Relaxed structures: Pnma PbBr2(100) on Fm-3m KCl(100)

2 cells of PbBr2(100) on 5 of KCl(100), with [001] along [01-3]; the film is strained by +4.3% and +3.0% in the plane and −3.8% along its normal. The learned potential PET-MAD placed the film on the substrate, for up to three pairs of terminations. DFT then relaxed up to 6 Å on each side of the interface, with the rest of the substrate held and the rest of the film rigid, and the same atoms of each slab alone.

The interface (40 Br, 30 Cl, 30 K and 20 Pb atoms), relaxed in r2SCAN+rVV10:
120
Lattice="4.4126 8.8252 0 -8.8252 4.4126 0 0 0 51.2" pbc="T T F"
Cl -0.002 0.002 6.793
K -2.207 2.208 6.819
Cl -4.415 4.414 6.793
Cl -0.002 4.414 6.793
K -6.62 6.621 6.819
K -2.207 6.621 6.819
K 2.205 6.621 6.819
Cl -4.415 8.827 6.793
Cl -0.002 8.827 6.793
K -2.207 11.033 6.819
Cl -2.204 2.209 9.911
K -8.818 4.418 9.911
K -4.405 4.418 9.911
K 0.007 4.418 9.911
Cl -6.617 6.622 9.911
Cl -2.204 6.622 9.911
Cl 2.209 6.622 9.911
K -4.405 8.83 9.911
K 0.007 8.83 9.911
Cl -2.204 11.035 9.911
Cl 0 0 13.036
K -2.206 2.206 13.036
Cl -4.413 4.413 13.036
Cl 0 4.413 13.036
K -6.619 6.619 13.036
K -2.206 6.619 13.036
K 2.206 6.619 13.036
Cl -4.413 8.825 13.036
Cl 0 8.825 13.036
K -2.206 11.031 13.036
K 0 0 16.156
Cl -2.206 2.206 16.156
K -4.413 4.413 16.156
K 0 4.413 16.156
Cl -6.619 6.619 16.156
Cl -2.206 6.619 16.156
Cl 2.206 6.619 16.156
K -4.413 8.825 16.156
K 0 8.825 16.156
Cl -2.206 11.031 16.156
K -2.21 2.21 19.223
Cl -0.011 8.805 19.232
Cl -4.431 4.421 19.285
Cl 0.007 4.421 19.292
K -6.623 6.627 19.333
K -2.217 6.602 19.329
K 2.211 6.617 19.31
Cl -4.409 8.823 19.315
K -2.201 11.027 19.298
Cl -4.402 13.231 19.266
Cl -2.204 2.21 22.228
K -0.003 8.801 22.286
K -0.01 0.036 22.358
K -4.41 4.374 22.407
K -0.022 4.387 22.42
K -4.417 8.854 22.436
Cl -6.591 6.638 22.54
Cl -2.231 6.605 22.536
Cl 2.171 6.608 22.484
Cl -2.186 11.002 22.452
Br 0.485 9.835 25.303
Br -4.152 12.19 25.403
Br -0.49 2.981 25.596
Br -5.019 4.63 25.808
Pb -1.759 10.95 26.676
Pb 2.166 7.894 26.977
Pb -6.891 6.883 27.118
Pb -2.244 4.694 27.251
Br -5.558 9.586 27.589
Br -0.829 7.338 27.684
Br -3.491 2.406 28.775
Br -7.904 4.631 28.802
Br 0.159 4.09 29.114
Br -4.273 6.355 29.101
Br -2.456 9.97 29.917
Br 2.035 7.838 30.032
Pb -0.921 1.946 30.71
Pb -5.334 4.153 30.71
Pb -0.922 7.463 30.961
Pb -5.335 9.669 30.961
Br -2.413 4.506 31.652
Br -6.826 6.713 31.652
Br 0.142 9.643 32.66
Br -4.271 11.849 32.66
Br 0.943 5.673 32.868
Br -3.47 7.879 32.868
Br -0.918 1.986 33.868
Br -5.33 4.192 33.868
Pb 2.008 7.855 34.569
Pb -2.405 10.062 34.569
Pb -2.414 4.55 34.809
Pb -6.827 6.756 34.809
Br -0.919 7.502 35.511
Br -5.332 9.708 35.511
Br -3.475 2.369 36.512
Br -7.887 4.576 36.512
Br 0.145 4.125 36.717
Br -4.268 6.331 36.717
Br 2.002 7.815 37.725
Br -2.411 10.021 37.725
Pb -0.921 1.946 38.417
Pb -5.334 4.153 38.417
Pb -0.922 7.463 38.668
Pb -5.335 9.669 38.668
Br -2.394 4.534 39.357
Br -6.807 6.74 39.357
Br 0.146 9.62 40.321
Br -4.267 11.826 40.321
Br 0.955 5.721 40.63
Br -3.457 7.927 40.63
Br -0.977 1.857 41.611
Br -5.39 4.063 41.611
Pb 2.107 8.041 42.114
Pb -2.306 10.247 42.114
Pb -2.004 5.262 42.655
Pb -6.416 7.469 42.655
Br -0.74 7.835 43.487
Br -5.152 10.041 43.487
Br 0.161 4.098 44.298
Br -4.251 6.304 44.298

The strained slab of Pnma PbBr2(100) alone (40 Br and 20 Pb atoms), relaxed in r2SCAN+rVV10:
60
Lattice="4.4126 8.8252 0 -8.8252 4.4126 0 0 0 33.6" pbc="T T F"
Br 0.571 9.592 7.231
Br -3.832 11.859 7.263
Br -0.582 2.491 8.037
Br -4.958 4.571 8.067
Pb -1.425 10.601 8.884
Pb 2.907 8.18 8.989
Pb -2.282 4.77 9.448
Pb -6.82 6.943 9.379
Br -5.453 9.709 9.804
Br -0.933 7.463 9.901
Br -3.466 2.429 10.926
Br -7.931 4.635 10.886
Br 0.215 4.135 11.296
Br -4.244 6.359 11.28
Br 2.041 7.846 12.187
Br -2.417 10.049 12.16
Pb -0.907 1.948 12.884
Pb -5.32 4.154 12.884
Pb -0.908 7.465 13.134
Pb -5.321 9.671 13.134
Br -2.4 4.508 13.826
Br -6.812 6.714 13.826
Br 0.156 9.645 14.833
Br -4.257 11.851 14.833
Br 0.956 5.674 15.041
Br -3.456 7.88 15.041
Br -0.904 1.988 16.041
Br -5.316 4.194 16.041
Pb 2.022 7.857 16.743
Pb -2.391 10.063 16.743
Pb -2.4 4.551 16.982
Pb -6.813 6.758 16.982
Br -0.905 7.503 17.684
Br -5.318 9.71 17.684
Br -3.461 2.371 18.685
Br -7.873 4.577 18.685
Br 0.159 4.126 18.89
Br -4.254 6.333 18.89
Br 2.016 7.816 19.898
Br -2.397 10.023 19.898
Pb -0.907 1.948 20.59
Pb -5.32 4.154 20.59
Pb -0.908 7.465 20.841
Pb -5.321 9.671 20.841
Br -2.38 4.535 21.53
Br -6.793 6.742 21.53
Br 0.16 9.621 22.495
Br -4.253 11.827 22.495
Br 0.969 5.722 22.804
Br -3.443 7.928 22.804
Br -0.963 1.858 23.785
Br -5.376 4.064 23.785
Pb 2.12 8.042 24.288
Pb -2.292 10.248 24.288
Pb -1.99 5.264 24.829
Pb -6.402 7.47 24.829
Br -0.726 7.837 25.66
Br -5.139 10.043 25.66
Br 0.175 4.099 26.471
Br -4.238 6.305 26.471

The interface (40 Br, 30 Cl, 30 K and 20 Pb atoms), relaxed in r2SCAN+rVV10:
120
Lattice="4.4126 8.8252 0 -8.8252 4.4126 0 0 0 53.76" pbc="T T F"
Cl -0.002 0.002 6.793
K -2.207 2.208 6.819
Cl -4.415 4.414 6.793
Cl -0.002 4.414 6.793
K -6.62 6.621 6.819
K -2.207 6.621 6.819
K 2.205 6.621 6.819
Cl -4.415 8.827 6.793
Cl -0.002 8.827 6.793
K -2.207 11.033 6.819
Cl -2.204 2.209 9.911
K -8.818 4.418 9.911
K -4.405 4.418 9.911
K 0.007 4.418 9.911
Cl -6.617 6.622 9.911
Cl -2.204 6.622 9.911
Cl 2.209 6.622 9.911
K -4.405 8.83 9.911
K 0.007 8.83 9.911
Cl -2.204 11.035 9.911
Cl 0 0 13.035
K -2.206 2.206 13.035
Cl -4.413 4.413 13.035
Cl 0 4.413 13.035
K -6.619 6.619 13.035
K -2.206 6.619 13.035
K 2.206 6.619 13.035
Cl -4.413 8.825 13.035
Cl 0 8.825 13.035
K -2.206 11.031 13.035
K 0 0 16.156
Cl -2.206 2.206 16.156
K -4.413 4.413 16.156
K 0 4.413 16.156
Cl -6.619 6.619 16.156
Cl -2.206 6.619 16.156
Cl 2.206 6.619 16.156
K -4.413 8.825 16.156
K 0 8.825 16.156
Cl -2.206 11.031 16.156
Cl -0.005 0.044 19.235
K -2.223 11.028 19.225
K -2.22 2.229 19.324
Cl -4.415 4.435 19.28
Cl 0.009 4.404 19.3
K -6.614 6.62 19.346
K -2.191 6.644 19.329
K 2.203 6.641 19.28
Cl -4.441 8.811 19.302
Cl 0.009 8.851 19.325
Cl -2.288 11.053 22.219
K 4.378 8.818 22.306
K -4.429 4.383 22.385
K 0.044 4.474 22.403
Cl 2.168 6.651 22.351
Cl -2.133 2.306 22.541
Cl -2.221 6.62 22.456
K -4.42 8.864 22.455
K -0.028 8.916 22.545
Cl -6.603 6.587 22.783
Br -4.792 2.67 25.243
Br -0.429 0.28 25.447
Pb -2.167 2.842 26.188
Pb -6.619 5.165 26.247
Br 0.925 2.726 28.097
Br -3.437 4.901 28.076
Br 1.571 9.81 28.152
Br -2.755 12.022 28.175
Br 2.596 6.405 29.075
Br -1.846 8.585 29.074
Pb -0.172 0.621 29.944
Pb -4.572 2.869 29.918
Pb -0.469 6.337 30.21
Pb -4.872 8.553 30.209
Br -1.662 3.176 30.893
Br -6.101 5.407 30.892
Br 0.82 8.293 31.897
Br -3.592 10.499 31.897
Br 1.621 4.322 32.106
Br -2.791 6.528 32.106
Br -0.239 0.636 33.105
Br -4.652 2.842 33.105
Pb 2.686 6.505 33.807
Pb -1.726 8.711 33.807
Pb -1.736 3.199 34.047
Pb -6.148 5.406 34.047
Br -0.241 6.151 34.749
Br -4.653 8.358 34.749
Br 1.617 9.844 35.75
Br -2.796 12.05 35.75
Br 0.824 2.774 35.955
Br -3.589 4.981 35.955
Br 2.68 6.464 36.963
Br -1.732 8.671 36.963
Pb -0.243 0.596 37.655
Pb -4.655 2.802 37.655
Pb -0.243 6.113 37.906
Pb -4.656 8.319 37.906
Br -1.735 3.156 38.597
Br -6.147 5.362 38.597
Br 0.82 8.293 39.604
Br -3.592 10.499 39.604
Br 1.621 4.322 39.813
Br -2.791 6.528 39.813
Br -0.29 0.647 40.787
Br -4.703 2.853 40.787
Pb 3.013 6.174 41.556
Pb -1.399 8.38 41.556
Pb -1.876 3.098 41.819
Pb -6.288 5.304 41.819
Br -0.215 6.087 42.682
Br -4.628 8.293 42.682
Br 1.379 9.654 43.383
Br -3.033 11.86 43.383
Br 0.712 2.563 43.819
Br -3.7 4.77 43.819
Pb -0.106 0.409 45.39
Pb -4.518 2.616 45.39
Br -2.141 2.408 46.834
Br -6.553 4.615 46.834

The strained slab of Pnma PbBr2(100) alone (40 Br and 20 Pb atoms), relaxed in r2SCAN+rVV10:
60
Lattice="4.4126 8.8252 0 -8.8252 4.4126 0 0 0 35.84" pbc="T T F"
Br 0.122 1.303 7.015
Br -4.29 3.509 7.014
Pb -1.847 3.314 8.405
Pb -6.26 5.52 8.405
Br 1.719 10.015 9.988
Br -2.694 12.22 9.988
Br 1.067 2.946 10.39
Br -3.348 5.153 10.39
Br 2.658 6.556 11.159
Br -1.755 8.761 11.158
Pb -0.124 0.677 11.96
Pb -4.537 2.883 11.959
Pb -0.555 6.42 12.233
Pb -4.968 8.626 12.233
Br -1.681 3.14 12.976
Br -6.095 5.345 12.976
Br 0.826 8.279 13.962
Br -3.587 10.485 13.962
Br 1.627 4.309 14.17
Br -2.786 6.515 14.17
Br -0.233 0.622 15.17
Br -4.646 2.829 15.17
Pb 2.692 6.491 15.872
Pb -1.721 8.697 15.872
Pb -1.73 3.186 16.111
Pb -6.142 5.392 16.111
Br -0.235 6.138 16.813
Br -4.648 8.344 16.813
Br 1.622 9.831 17.814
Br -2.79 12.037 17.814
Br 0.829 2.761 18.019
Br -3.583 4.967 18.019
Br 2.686 6.451 19.027
Br -1.726 8.657 19.027
Pb -0.237 0.582 19.719
Pb -4.65 2.789 19.719
Pb -0.238 6.099 19.97
Pb -4.65 8.305 19.97
Br -1.729 3.142 20.662
Br -6.142 5.349 20.662
Br 0.826 8.279 21.669
Br -3.587 10.485 21.669
Br 1.627 4.309 21.877
Br -2.786 6.515 21.877
Br -0.285 0.633 22.852
Br -4.697 2.84 22.852
Pb 3.019 6.16 23.621
Pb -1.394 8.367 23.621
Pb -1.87 3.084 23.884
Pb -6.283 5.29 23.884
Br -0.209 6.073 24.746
Br -4.622 8.28 24.746
Br 1.385 9.64 25.448
Br -3.028 11.847 25.448
Br 0.718 2.55 25.884
Br -3.695 4.756 25.884
Pb -0.1 0.396 27.454
Pb -4.512 2.602 27.454
Br -2.135 2.395 28.899
Br -6.548 4.601 28.899
